Relaxed structures from a DFT study of the reaction MoCl* → Mo* + Cl* on Mo(321) precovered with 7.2 Cl per nm²

They can include metastable forms and reference structures, such as a clean host or a free molecule. Learned potentials proposed many of the starting structures, and made any amorphous part.

A slab (Cl8Mo66), relaxed in rev-vdW-DF2 with the first 30 atoms held:
74
Lattice="9.9571 0 0 -1.9914 11.1768 0 0 0 22.5" pbc="T T F"
Mo 0 0 6
Mo 7.966 1.863 6
Mo 5.974 3.726 6
Mo 3.983 5.588 6
Mo 1.991 7.451 6
Mo 0 9.314 6
Mo 2.987 0.532 6.841
Mo 0.996 2.395 6.841
Mo 8.961 4.258 6.841
Mo 6.97 6.121 6.841
Mo 4.978 7.983 6.841
Mo 2.987 9.846 6.841
Mo 5.974 1.065 7.683
Mo 3.983 2.927 7.683
Mo 1.991 4.79 7.683
Mo 0 6.653 7.683
Mo 7.966 8.516 7.683
Mo 5.974 10.379 7.683
Mo 8.961 1.597 8.525
Mo 6.97 3.46 8.525
Mo 4.978 5.322 8.525
Mo 2.987 7.185 8.525
Mo 0.996 9.048 8.525
Mo -0.996 10.911 8.525
Mo 3.983 0.266 9.366
Mo 1.991 2.129 9.366
Mo 0 3.992 9.366
Mo 7.966 5.854 9.366
Mo 5.974 7.717 9.366
Mo 3.983 9.58 9.366
Mo 6.995 0.815 10.235
Mo 5.007 2.655 10.205
Mo 3.01 4.524 10.22
Mo 1.016 6.395 10.196
Mo -0.986 8.259 10.216
Mo 6.984 10.127 10.219
Mo 4.03 6.897 11.046
Mo 2.035 8.76 11.041
Mo 0.032 1.309 11.093
Mo 8 3.162 11.092
Mo 6.024 5.022 11.067
Mo 0.039 10.633 11.073
Mo 1.014 3.731 11.83
Mo 5.012 0.004 11.886
Mo 3.009 1.87 11.899
Mo -0.986 5.57 11.922
Mo 6.976 7.473 11.864
Mo 4.989 9.323 11.861
Mo 4.005 4.236 12.704
Mo 0.024 7.894 12.703
Mo 8.012 0.441 12.823
Mo 5.944 2.336 12.822
Mo 1.987 6.057 12.76
Mo 8 9.748 12.786
Mo 2.974 8.542 13.437
Mo 1.04 1.173 13.486
Mo 6.966 4.97 13.509
Mo 4.975 6.655 13.457
Mo 0.999 10.33 13.451
Mo 9.015 2.925 13.575
Mo 1.986 3.456 14.303
Mo 0.06 5.334 14.292
Mo 5.942 8.969 14.29
Mo 3.82 10.814 14.297
Mo 3.973 1.588 14.369
Mo 7.905 7.165 14.412
Cl 6.911 3.127 15.083
Cl -0.852 10.497 15.116
Cl 7.949 0.02 15.474
Cl 0.112 3.461 16.011
Cl 3.533 3.258 16.16
Cl -0.342 6.823 16.167
Cl 4.686 0.242 16.366
Cl 6.55 7.871 16.382
